Relaxed structures from a DFT study of interstitial O in amorphous In-Ga-Zn oxide (In:Ga:Zn = 2:3:1)

They can include metastable forms and reference structures, such as a clean host or a free molecule. Learned potentials proposed many of the starting structures, and made any amorphous part.

A periodic cell (Ga36In24O103Zn12, charge -2), relaxed in HSE06:
175
Lattice="12.9451 0 0 0 12.9451 0 0 0 12.9451" pbc="T T T"
Ga 3.498 9.22 0.059
In 0.055 3.474 0.198
In 2.87 5.697 0.337
O 10.285 9.222 0.323
O 0.368 1.329 0.368
O 11.958 5.308 0.377
O 5.727 0.126 0.503
Zn 5.001 3.401 0.514
O 0.734 11.576 0.54
In 7.809 0.254 0.669
O 6.947 3.491 0.692
Ga 12.763 6.928 0.658
O 6.451 6.495 0.917
O 9.304 1.804 0.974
O 1.665 4.16 1.241
O 0.049 9.261 1.42
In 2.037 0.801 1.469
O 1.481 6.953 1.536
O 6.91 9.337 1.452
O 3.874 2.161 1.629
In 8.063 7.598 1.708
In 11.161 1.129 1.789
O 4.185 4.846 1.789
O 8.895 5.348 1.928
O 3.156 9.442 1.917
O 11.845 3.058 2.029
Ga 10.961 8.932 2.017
O 8.478 11.783 2.044
Ga 7.983 2.787 2.052
O 11.622 7.186 2.126
Ga 12.905 11.188 2.224
In 10.938 5.102 2.268
In 5.171 0.643 2.479
O 7.126 1.256 2.53
Ga 2.889 3.593 2.522
Ga 1.499 8.679 2.531
O 11.163 10.696 2.567
Ga 7.158 10.652 2.694
O 12.777 0.029 2.785
Zn 5.508 5.887 2.798
O 3.171 12.575 2.805
O 9.428 8.447 2.992
Ga 3.758 10.785 3.078
O 5.506 11.42 3.064
O 1.837 2.107 3.263
Zn 0.929 5.913 3.319
O 1.131 10.384 3.395
O 8.949 3.36 3.539
O 6.463 4.243 3.624
O 10.433 0.742 3.749
Zn 0.076 3.047 3.667
Ga 8.191 5.138 3.736
O 7.21 6.771 3.703
In 9.746 11.695 3.752
O 12.289 4.889 3.889
O 2.305 4.699 3.961
O 1.119 7.704 4.072
O 8.171 10.461 4.269
O 4.86 1.65 4.412
O 4.549 6.55 4.469
Ga 12.369 0.121 4.649
O 9.73 5.927 4.6
In 2.775 0.859 4.745
Ga 9.609 7.783 4.686
O 3.32 10.202 4.822
Ga 5.59 3.324 4.902
In 9.264 1.944 5.031
Ga 1.546 10.72 5.147
O 12.622 1.854 5.177
O 11.171 8.657 5.239
Ga 3.317 5.487 5.271
O 11.278 11.707 5.278
O 1.156 12.494 5.307
O 8.048 0.32 5.451
Ga 0 8.042 5.474
O 5.909 9.253 5.472
In 6.118 7.188 5.636
In 11.255 5.047 5.863
Ga 7.568 9.984 5.917
O 4.068 12.484 5.858
In 5.974 0.599 6.031
O 4.323 4.096 5.978
O 8.312 8.076 6.033
Ga 4.718 10.612 6.062
O 6.781 2.659 6.176
O 10.04 3.371 6.268
O 0.615 9.632 6.321
O 12.634 6.582 6.465
O 6.454 11.469 6.516
O 2.402 1.918 6.622
Ga 0.567 2.344 6.729
O 0.05 4.083 6.69
In 11.361 10.233 6.703
O 2.5 6.107 6.803
O 7.263 5.478 6.857
O 9.055 10.678 7.065
Ga 8.561 12.549 7.101
O 10.04 0.689 7.311
Ga 8.467 6.744 7.476
Zn 3.166 0.311 7.648
Ga 6.787 3.831 7.623
Ga 0.907 5.472 7.6
O 10.176 6.129 7.561
Zn 3.412 3.451 7.689
O 5.377 7.387 7.655
O 4.391 10.29 7.895
O 5.056 0.697 7.972
O 12.899 1.465 8.196
In 10.011 2.624 8.189
Zn 3.706 6.668 8.25
O 11.043 8.808 8.329
Zn 5.75 11.738 8.449
O 2.086 11.887 8.38
O 7.529 0.109 8.507
O 11.878 11.363 8.511
O 5.231 3.528 8.616
In 2.414 9.913 8.598
O 1.812 4.12 8.701
Ga 11.367 6.925 8.726
O 8.08 3.195 8.837
O 7.985 7.873 8.821
Zn 0.43 12.627 8.793
O 0.197 6.494 9.034
Zn 10.595 12.771 9.003
In 8.969 9.673 9.055
O 11.267 4.008 9.177
In 5.949 8.582 9.2
O 3.06 8.155 9.38
O 6.956 10.417 9.394
Ga 5.085 1.549 9.619
O 0.637 9.351 9.602
O 3.252 1.678 9.684
O 3.809 5.493 9.789
Ga 11.877 9.93 9.769
O 10.646 1.462 9.957
In 12.559 2.503 9.964
O 9.544 11.539 10.068
In 7.606 12.338 10.431
Ga 5.117 4.409 10.504
Ga 2.336 4.516 10.482
O 10.686 6.439 10.5
In 1.346 7.612 10.537
O 5.435 12.78 10.539
Ga 7.783 2.759 10.633
O 0.552 0.441 10.703
O 10.277 9.217 10.691
Ga 10.597 4.621 10.799
O 5.961 2.687 10.86
Ga 2.179 1.359 11.098
O 1.298 3.037 11.216
O 6.335 5.555 11.296
O 6.168 8.501 11.292
O 8.914 4.036 11.379
O 8.216 1.16 11.474
O 12.191 10.883 11.482
O 1.591 5.841 11.588
O 11.466 3.196 11.748
Zn 10.121 1.662 11.908
O 3.856 4.109 11.949
Ga 10.415 7.784 11.886
O 12.446 7.966 12.084
O 1.95 9.172 12.05
In 10.033 10.942 12.141
Ga 5.697 7.024 12.235
Ga 4.605 12.427 12.177
O 7.924 11.39 12.298
Ga 12.77 12.694 12.286
O 2.982 0.368 12.422
O 4.615 10.597 12.52
Ga 0.32 9.782 12.584
Zn 6.551 9.964 12.569
O 8.97 6.994 12.734
In 7.898 5.179 12.833
O 4.001 7.44 12.805
O 10.955 12.892 12.814
